Relaxed structures from a DFT study of Rh on Mo's site at the 1/2⟨111⟩ edge dislocation in Mo (Im-3m)

They can include metastable forms and reference structures, such as a clean host or a free molecule. Learned potentials proposed many of the starting structures, and made any amorphous part.

The defect in the dipole's cell (Mo608Rh), relaxed in PBEsol with the first 429 atoms held:
609
Lattice="39.4671 0 0 0.48 30.9928 -2.5555 0 0 7.6665" pbc="T T T"
Mo 0.737 15.525 -1.279
Mo 19.166 15.548 -1.276
Mo 3.352 15.666 -1.283
Mo 16.553 15.688 -1.271
Mo 5.978 15.79 -1.285
Mo 13.926 15.808 -1.269
Mo 8.623 15.868 -1.281
Mo 11.278 15.875 -1.274
Mo 19.305 20.083 -1.265
Mo 3.249 20.169 -1.292
Mo 16.651 20.191 -1.264
Mo 5.921 20.255 -1.288
Mo 8.605 20.305 -1.281
Mo 11.294 20.31 -1.274
Mo 13.979 20.27 -1.267
Mo 3.116 24.606 -1.279
Mo 16.776 24.633 -1.279
Mo 5.853 24.684 -1.278
Mo 8.585 24.732 -1.278
Mo 11.314 24.739 -1.277
Mo 14.043 24.704 -1.277
Mo 19.711 28.874 -1.284
Mo 2.982 28.958 -1.275
Mo 16.897 29.002 -1.282
Mo 5.782 29.067 -1.276
Mo 8.563 29.141 -1.276
Mo 14.105 29.103 -1.283
Mo 11.332 29.156 -1.281
Mo 7.921 9.15 -0.061
Mo 0.536 0.027 -0.001
Mo 17.433 0.123 -0.001
Mo 3.369 0.162 -0.002
Mo 6.193 0.287 -0.003
Mo 14.602 0.259 -0.001
Mo 8.998 0.365 -0.001
Mo 11.792 0.355 -0.001
Mo 26 4.092 0.002
Mo 28.751 4.053 -0.001
Mo 31.499 4.063 -0.003
Mo 34.255 4.121 -0.004
Mo 23.237 4.174 0.003
Mo 37.024 4.211 -0.005
Mo 0.342 4.321 -0.009
Mo 20.457 4.281 0.006
Mo 3.151 4.448 -0.015
Mo 17.654 4.41 0.012
Mo 6.005 4.602 -0.018
Mo 14.806 4.567 0.015
Mo 11.882 4.737 0
Mo 8.942 4.756 -0.001
Mo 26.061 8.509 -0.007
Mo 28.769 8.474 -0.003
Mo 31.477 8.481 0.001
Mo 34.185 8.527 0.005
Mo 23.36 8.578 -0.009
Mo 36.887 8.604 0.007
Mo 20.668 8.673 -0.008
Mo 39.581 8.703 0.005
Mo 2.783 8.817 0
Mo 17.996 8.785 -0.003
Mo 15.368 8.926 0.015
Mo 5.402 8.957 -0.021
Mo 10.372 9.237 0.008
Mo 28.786 12.909 -0.006
Mo 31.459 12.915 0.003
Mo 26.12 12.958 -0.013
Mo 34.122 12.977 0.009
Mo 23.472 13.054 -0.015
Mo 36.768 13.08 0.011
Mo 20.845 13.179 -0.012
Mo 39.395 13.207 0.009
Mo 2.541 13.349 0.006
Mo 18.233 13.32 -0.008
Mo 5.145 13.5 0.004
Mo 15.631 13.474 -0.004
Mo 7.76 13.626 0.002
Mo 13.021 13.609 -0.001
Mo 10.391 13.67 0
Mo 20.969 17.727 0.007
Mo 39.271 17.75 -0.011
Mo 2.426 17.883 -0.013
Mo 18.353 17.864 0.012
Mo 5.066 17.995 -0.012
Mo 15.719 17.981 0.014
Mo 7.724 18.072 -0.007
Mo 10.396 18.096 0.002
Mo 13.065 18.064 0.01
Mo 2.286 22.367 -0.008
Mo 15.813 22.448 0.007
Mo 18.508 22.36 0.006
Mo 4.986 22.452 -0.007
Mo 7.693 22.509 -0.004
Mo 10.401 22.529 0.001
Mo 13.109 22.507 0.004
Mo 2.124 26.756 0.004
Mo 18.688 26.756 -0.007
Mo 4.898 26.854 0.002
Mo 7.657 26.924 0.001
Mo 10.407 26.95 0
Mo 13.156 26.926 -0.003
Mo 15.914 26.857 -0.004
Mo 21.696 30.924 -0.001
Mo 12.836 9.119 0.058
Mo 4.847 6.682 1.25
Mo 7.726 6.818 1.226
Mo 22.242 2.038 1.281
Mo 36.157 2.006 1.274
Mo 38.969 2.127 1.272
Mo 19.421 2.17 1.283
Mo 2.33 2.26 1.269
Mo 16.58 2.319 1.285
Mo 5.179 2.408 1.269
Mo 8.033 2.543 1.271
Mo 13.721 2.477 1.281
Mo 10.875 2.571 1.279
Mo 25.12 6.316 1.276
Mo 27.85 6.268 1.276
Mo 30.578 6.262 1.276
Mo 33.309 6.298 1.277
Mo 22.385 6.396 1.278
Mo 36.044 6.367 1.277
Mo 19.643 6.496 1.283
Mo 38.785 6.46 1.275
Mo 2.066 6.567 1.267
Mo 16.886 6.612 1.296
Mo 14.068 6.742 1.31
Mo 11.056 6.852 1.3
Mo 27.882 10.699 1.27
Mo 30.571 10.69 1.277
Mo 33.258 10.725 1.284
Mo 22.534 10.842 1.262
Mo 25.2 10.752 1.264
Mo 35.934 10.801 1.29
Mo 38.594 10.906 1.29
Mo 1.764 11.03 1.288
Mo 19.887 10.957 1.265
Mo 17.268 11.093 1.27
Mo 4.369 11.178 1.281
Mo 14.681 11.264 1.281
Mo 6.945 11.353 1.271
Mo 12.107 11.42 1.286
Mo 9.524 11.462 1.274
Mo 22.646 15.356 1.27
Mo 38.463 15.43 1.279
Mo 20.036 15.499 1.276
Mo 1.608 15.573 1.275
Mo 17.425 15.642 1.284
Mo 4.225 15.71 1.271
Mo 6.857 15.822 1.271
Mo 14.804 15.772 1.287
Mo 9.509 15.879 1.276
Mo 12.163 15.86 1.284
Mo 1.477 20.097 1.264
Mo 4.138 20.201 1.263
Mo 14.872 20.248 1.29
Mo 17.538 20.157 1.291
Mo 6.814 20.276 1.27
Mo 9.502 20.311 1.276
Mo 12.19 20.302 1.284
Mo 4.029 24.635 1.277
Mo 17.689 24.604 1.276
Mo 6.765 24.704 1.276
Mo 9.495 24.739 1.278
Mo 12.223 24.732 1.278
Mo 14.953 24.684 1.278
Mo 1.106 28.876 1.282
Mo 3.917 28.997 1.28
Mo 17.833 28.961 1.272
Mo 6.712 29.097 1.28
Mo 12.255 29.145 1.275
Mo 15.033 29.074 1.272
Mo 9.486 29.154 1.278
Mo 37.95 4.246 2.55
Mo 1.275 4.361 2.545
Mo 4.096 4.495 2.539
Mo 6.971 4.659 2.537
Mo 26.964 8.493 2.55
Mo 21.564 8.639 2.547
Mo 24.26 8.552 2.547
Mo 6.254 9.014 2.521
Mo 8.748 9.203 2.507
Mo 27.007 12.936 2.544
Mo 24.353 13.019 2.54
Mo 21.718 13.135 2.542
Mo 19.102 13.271 2.546
Mo 0.676 17.796 2.544
Mo 3.303 17.923 2.542
Mo 5.95 18.025 2.544
Mo 3.185 22.398 2.547
Mo 5.887 22.475 2.549
Mo 19.617 26.718 2.547
Mo 1.48 0.072 2.554
Mo 18.378 0.075 2.554
Mo 4.312 0.206 2.554
Mo 15.544 0.216 2.554
Mo 7.13 0.321 2.553
Mo 12.727 0.331 2.556
Mo 9.93 0.373 2.554
Mo 24.16 4.143 2.558
Mo 26.917 4.074 2.557
Mo 29.666 4.051 2.554
Mo 32.417 4.078 2.552
Mo 35.176 4.148 2.552
Mo 21.386 4.243 2.561
Mo 18.592 4.365 2.566
Mo 15.761 4.51 2.57
Mo 12.871 4.684 2.567
Mo 9.923 4.78 2.555
Mo 29.671 8.472 2.554
Mo 32.38 8.492 2.558
Mo 35.087 8.55 2.561
Mo 37.787 8.635 2.562
Mo 1.008 8.739 2.56
Mo 18.882 8.746 2.551
Mo 3.665 8.86 2.552
Mo 16.235 8.876 2.562
Mo 13.665 9.045 2.599
Mo 11.18 9.222 2.593
Mo 29.677 12.905 2.552
Mo 32.348 12.93 2.561
Mo 35.006 13.008 2.566
Mo 37.646 13.12 2.566
Mo 0.801 13.253 2.564
Mo 3.409 13.399 2.561
Mo 16.498 13.422 2.551
Mo 6.015 13.547 2.559
Mo 13.892 13.569 2.553
Mo 8.635 13.652 2.557
Mo 11.269 13.661 2.556
Mo 19.227 17.82 2.566
Mo 16.6 17.945 2.569
Mo 13.952 18.041 2.567
Mo 8.614 18.086 2.55
Mo 11.287 18.092 2.56
Mo 19.405 22.326 2.561
Mo 16.712 22.421 2.562
Mo 8.596 22.52 2.553
Mo 11.304 22.526 2.557
Mo 14.012 22.491 2.56
Mo 3.05 26.791 2.558
Mo 16.837 26.826 2.55
Mo 5.819 26.882 2.557
Mo 8.574 26.938 2.556
Mo 11.323 26.948 2.554
Mo 14.074 26.907 2.552
Mo 39.539 30.976 2.555
Mo 23.177 1.997 3.836
Mo 37.092 2.045 3.829
Mo 20.364 2.124 3.837
Mo 0.443 2.17 3.827
Mo 3.277 2.308 3.824
Mo 17.53 2.267 3.84
Mo 14.674 2.425 3.839
Mo 6.132 2.458 3.825
Mo 8.98 2.568 3.826
Mo 11.822 2.555 3.837
Mo 26.031 6.296 3.831
Mo 28.759 6.262 3.831
Mo 31.488 6.269 3.831
Mo 34.22 6.318 3.832
Mo 23.297 6.366 3.832
Mo 36.957 6.397 3.832
Mo 0.233 6.494 3.828
Mo 20.558 6.461 3.835
Mo 2.987 6.605 3.816
Mo 17.809 6.572 3.845
Mo 5.788 6.724 3.801
Mo 8.73 6.847 3.791
Mo 26.093 10.73 3.821
Mo 28.778 10.691 3.827
Mo 31.467 10.697 3.834
Mo 34.152 10.747 3.842
Mo 23.421 10.809 3.817
Mo 36.823 10.834 3.845
Mo 20.767 10.916 3.819
Mo 39.476 10.945 3.845
Mo 18.138 11.045 3.824
Mo 2.636 11.076 3.842
Mo 5.231 11.236 3.833
Mo 15.54 11.203 3.832
Mo 7.805 11.399 3.826
Mo 12.967 11.376 3.841
Mo 10.387 11.468 3.835
Mo 23.518 15.311 3.824
Mo 36.719 15.337 3.837
Mo 20.905 15.451 3.829
Mo 39.334 15.478 3.833
Mo 2.48 15.62 3.828
Mo 18.296 15.595 3.837
Mo 15.679 15.732 3.841
Mo 5.101 15.752 3.825
Mo 7.739 15.848 3.828
Mo 13.045 15.837 3.841
Mo 10.394 15.881 3.835
Mo 2.362 20.134 3.819
Mo 18.423 20.121 3.846
Mo 5.028 20.23 3.821
Mo 15.762 20.221 3.846
Mo 7.709 20.293 3.827
Mo 10.398 20.313 3.834
Mo 13.085 20.288 3.841
Mo 2.202 24.575 3.833
Mo 18.602 24.572 3.83
Mo 4.942 24.661 3.832
Mo 7.675 24.72 3.832
Mo 10.405 24.741 3.833
Mo 13.133 24.72 3.833
Mo 15.864 24.66 3.832
Mo 2.045 28.918 3.836
Mo 18.771 28.919 3.827
Mo 4.851 29.034 3.835
Mo 15.964 29.04 3.828
Mo 7.638 29.122 3.835
Mo 13.179 29.128 3.829
Mo 10.409 29.159 3.832
Mo 15.018 6.695 3.86
Mo 12.106 6.833 3.881
Mo 19.324 0.027 5.11
Mo 2.425 0.117 5.11
Mo 5.254 0.248 5.109
Mo 16.488 0.17 5.109
Mo 8.065 0.348 5.109
Mo 13.663 0.298 5.111
Mo 10.86 0.369 5.109
Mo 25.081 4.116 5.113
Mo 27.834 4.061 5.111
Mo 30.582 4.054 5.108
Mo 33.335 4.097 5.107
Mo 22.313 4.207 5.115
Mo 36.099 4.179 5.106
Mo 19.526 4.322 5.119
Mo 38.878 4.283 5.103
Mo 2.211 4.403 5.099
Mo 5.047 4.546 5.093
Mo 16.71 4.458 5.126
Mo 13.843 4.626 5.127
Mo 7.948 4.712 5.099
Mo 10.895 4.772 5.108
Mo 25.16 8.528 5.103
Mo 27.866 8.482 5.106
Mo 30.574 8.474 5.11
Mo 33.283 8.508 5.114
Mo 22.462 8.607 5.102
Mo 35.988 8.576 5.117
Mo 19.774 8.708 5.104
Mo 38.685 8.668 5.117
Mo 1.898 8.776 5.114
Mo 17.114 8.829 5.112
Mo 4.54 8.907 5.101
Mo 14.512 8.981 5.139
Mo 7.095 9.082 5.061
Mo 9.574 9.234 5.087
Mo 27.895 12.919 5.101
Mo 30.568 12.907 5.111
Mo 25.235 12.986 5.096
Mo 33.236 12.951 5.118
Mo 35.888 13.042 5.121
Mo 22.594 13.093 5.096
Mo 19.972 13.224 5.099
Mo 38.521 13.163 5.121
Mo 1.672 13.3 5.119
Mo 4.277 13.45 5.115
Mo 17.365 13.37 5.104
Mo 14.762 13.523 5.107
Mo 6.886 13.59 5.114
Mo 12.146 13.64 5.111
Mo 9.513 13.667 5.112
Mo 1.55 17.84 5.099
Mo 20.099 17.774 5.12
Mo 17.478 17.906 5.124
Mo 4.184 17.96 5.098
Mo 14.837 18.013 5.123
Mo 6.836 18.051 5.101
Mo 9.504 18.094 5.109
Mo 12.177 18.081 5.118
Mo 4.085 22.426 5.103
Mo 17.611 22.392 5.118
Mo 6.79 22.494 5.105
Mo 9.499 22.527 5.11
Mo 12.207 22.519 5.113
Mo 14.913 22.471 5.117
Mo 3.974 26.824 5.113
Mo 17.761 26.792 5.105
Mo 6.739 26.905 5.112
Mo 9.491 26.947 5.111
Mo 12.239 26.94 5.108
Mo 14.993 26.884 5.107
Mo 20.75 30.972 5.11
Mo 12.011 9.179 5.168
Mo 6.746 6.771 6.35
Mo 21.304 2.08 6.392
Mo 38.03 2.085 6.383
Mo 1.385 2.214 6.382
Mo 18.477 2.218 6.394
Mo 4.227 2.357 6.38
Mo 15.628 2.372 6.396
Mo 7.084 2.505 6.384
Mo 12.77 2.521 6.391
Mo 9.927 2.575 6.386
Mo 24.209 6.34 6.387
Mo 26.94 6.28 6.386
Mo 29.668 6.26 6.387
Mo 32.398 6.281 6.387
Mo 35.132 6.341 6.387
Mo 21.472 6.427 6.389
Mo 37.871 6.428 6.387
Mo 1.149 6.53 6.381
Mo 18.727 6.533 6.397
Mo 3.913 6.644 6.367
Mo 15.956 6.653 6.412
Mo 13.098 6.794 6.433
Mo 9.837 6.851 6.375
Mo 26.987 10.712 6.378
Mo 29.674 10.688 6.385
Mo 32.363 10.709 6.392
Mo 24.31 10.779 6.374
Mo 35.044 10.772 6.399
Mo 21.649 10.878 6.373
Mo 37.71 10.868 6.401
Mo 0.888 10.987 6.401
Mo 19.011 11 6.377
Mo 3.505 11.125 6.396
Mo 16.403 11.146 6.383
Mo 6.089 11.297 6.385
Mo 13.826 11.325 6.396
Mo 8.665 11.438 6.381
Mo 11.248 11.452 6.396
Mo 21.775 15.403 6.383
Mo 37.592 15.383 6.391
Mo 27.958 24.168 -1.358
Mo 29.69 19.543 -1.285
Mo 27.108 19.627 -1.29
Mo 32.26 19.608 -1.271
Mo 24.534 19.799 -1.279
Mo 34.846 19.758 -1.272
Mo 37.438 19.925 -1.286
Mo 21.935 19.953 -1.271
Mo 0.597 20.057 -1.291
Mo 25.061 24.306 -1.314
Mo 22.264 24.427 -1.295
Mo 37.083 24.397 -1.259
Mo 19.516 24.537 -1.283
Mo 39.839 24.509 -1.274
Mo 28.246 28.449 -1.282
Mo 31.093 28.427 -1.274
Mo 33.931 28.532 -1.278
Mo 25.398 28.576 -1.287
Mo 22.545 28.733 -1.287
Mo 36.791 28.689 -1.272
Mo 39.63 28.832 -1.273
Mo 31.373 24.122 -1.209
Mo 34.279 24.272 -1.24
Mo 28.899 21.77 -0.053
Mo 28.805 17.347 -0.003
Mo 26.183 17.435 0.001
Mo 31.436 17.354 0.001
Mo 34.055 17.455 -0.004
Mo 23.575 17.577 0.002
Mo 36.664 17.601 -0.005
Mo 26.414 21.961 -0.048
Mo 33.823 21.984 0.044
Mo 23.839 22.123 -0.012
Mo 36.41 22.14 0.008
Mo 21.191 22.252 0.002
Mo 39.065 22.264 -0.005
Mo 30.143 26.207 -0.005
Mo 27.195 26.315 -0.017
Mo 33.09 26.328 0.012
Mo 24.31 26.491 -0.02
Mo 35.972 26.503 0.016
Mo 21.482 26.635 -0.013
Mo 38.797 26.641 0.01
Mo 30.144 30.623 -0.003
Mo 27.347 30.668 -0.005
Mo 32.943 30.676 0
Mo 24.53 30.784 -0.001
Mo 35.76 30.793 -0.002
Mo 38.593 30.929 -0.001
Mo 31.333 21.786 0.06
Mo 28.92 24.117 1.204
Mo 25.998 24.259 1.235
Mo 30.587 1.845 1.275
Mo 25.041 1.926 1.28
Mo 27.819 1.856 1.279
Mo 33.361 1.903 1.273
Mo 27.911 15.143 1.272
Mo 30.564 15.127 1.277
Mo 25.27 15.23 1.267
Mo 33.213 15.182 1.284
Mo 35.846 15.292 1.284
Mo 30.55 19.549 1.287
Mo 27.977 19.591 1.27
Mo 33.13 19.647 1.287
Mo 25.393 19.735 1.269
Mo 35.706 19.821 1.276
Mo 22.805 19.905 1.282
Mo 20.185 20.042 1.288
Mo 38.31 19.972 1.267
Mo 35.213 24.319 1.31
Mo 23.187 24.387 1.254
Mo 38.005 24.435 1.29
Mo 1.287 24.542 1.279
Mo 20.431 24.503 1.27
Mo 29.192 28.425 1.269
Mo 26.356 28.52 1.274
Mo 32.042 28.459 1.277
Mo 34.889 28.587 1.284
Mo 23.495 28.68 1.268
Mo 37.74 28.741 1.284
Mo 20.653 28.829 1.27
Mo 32.326 24.18 1.355
Mo 37.532 17.652 2.548
Mo 27.234 21.876 2.485
Mo 24.701 22.071 2.536
Mo 0.491 22.3 2.549
Mo 31.139 26.268 2.523
Mo 25.271 26.431 2.539
Mo 22.419 26.588 2.54
Mo 29.682 17.342 2.557
Mo 27.057 17.399 2.555
Mo 32.311 17.378 2.554
Mo 24.443 17.525 2.557
Mo 34.927 17.501 2.551
Mo 21.84 17.679 2.561
Mo 32.158 21.838 2.618
Mo 29.685 21.865 2.559
Mo 34.673 22.038 2.585
Mo 22.077 22.214 2.554
Mo 37.291 22.185 2.556
Mo 28.206 26.255 2.556
Mo 34.059 26.394 2.577
Mo 36.917 26.551 2.569
Mo 39.731 26.681 2.562
Mo 28.281 30.646 2.554
Mo 31.073 30.632 2.554
Mo 25.471 30.74 2.553
Mo 33.88 30.711 2.555
Mo 36.703 30.838 2.554
Mo 22.641 30.876 2.554
Mo 28.743 1.843 3.833
Mo 25.97 1.897 3.836
Mo 31.511 1.86 3.829
Mo 34.291 1.933 3.83
Mo 28.795 15.129 3.827
Mo 31.447 15.137 3.836
Mo 26.147 15.194 3.824
Mo 34.093 15.213 3.84
Mo 28.836 19.582 3.823
Mo 31.402 19.593 3.844
Mo 26.25 19.672 3.824
Mo 33.987 19.694 3.839
Mo 23.672 19.853 3.834
Mo 36.57 19.874 3.828
Mo 21.062 19.998 3.842
Mo 39.186 20.016 3.821
Mo 26.973 24.193 3.776
Rh 30.175 24.198 3.811
Mo 24.118 24.347 3.805
Mo 21.345 24.464 3.822
Mo 38.924 24.472 3.84
Mo 30.144 28.413 3.831
Mo 27.304 28.48 3.822
Mo 32.984 28.492 3.84
Mo 24.444 28.63 3.823
Mo 35.843 28.641 3.84
Mo 21.597 28.781 3.825
Mo 38.687 28.787 3.838
Mo 33.307 24.208 3.884
Mo 36.155 24.358 3.857
Mo 30.558 17.344 5.108
Mo 27.928 17.365 5.11
Mo 33.182 17.416 5.108
Mo 25.312 17.478 5.112
Mo 35.796 17.548 5.107
Mo 22.708 17.628 5.115
Mo 38.401 17.702 5.102
Mo 28.075 21.813 5.055
Mo 30.541 21.872 5.118
Mo 25.568 22.018 5.076
Mo 35.545 22.089 5.125
Mo 22.961 22.17 5.107
Mo 38.178 22.227 5.109
Mo 1.388 22.335 5.104
Mo 20.3 22.29 5.115
Mo 29.153 26.248 5.133
Mo 32.086 26.266 5.106
Mo 26.227 26.379 5.085
Mo 35.012 26.444 5.123
Mo 23.363 26.541 5.093
Mo 37.86 26.597 5.122
Mo 1.194 26.72 5.116
Mo 20.547 26.677 5.1
Mo 29.215 30.628 5.107
Mo 26.409 30.702 5.109
Mo 32.007 30.652 5.109
Mo 23.586 30.829 5.11
Mo 34.819 30.75 5.111
Mo 37.648 30.883 5.11
Mo 33.002 21.896 5.18
Mo 29.665 1.842 6.387
Mo 26.896 1.872 6.39
Mo 32.435 1.877 6.385
Mo 24.11 1.961 6.391
Mo 35.222 1.968 6.385
Mo 29.678 15.124 6.387
Mo 27.028 15.166 6.379
Mo 32.331 15.155 6.392
Mo 24.393 15.268 6.379
Mo 34.97 15.251 6.396
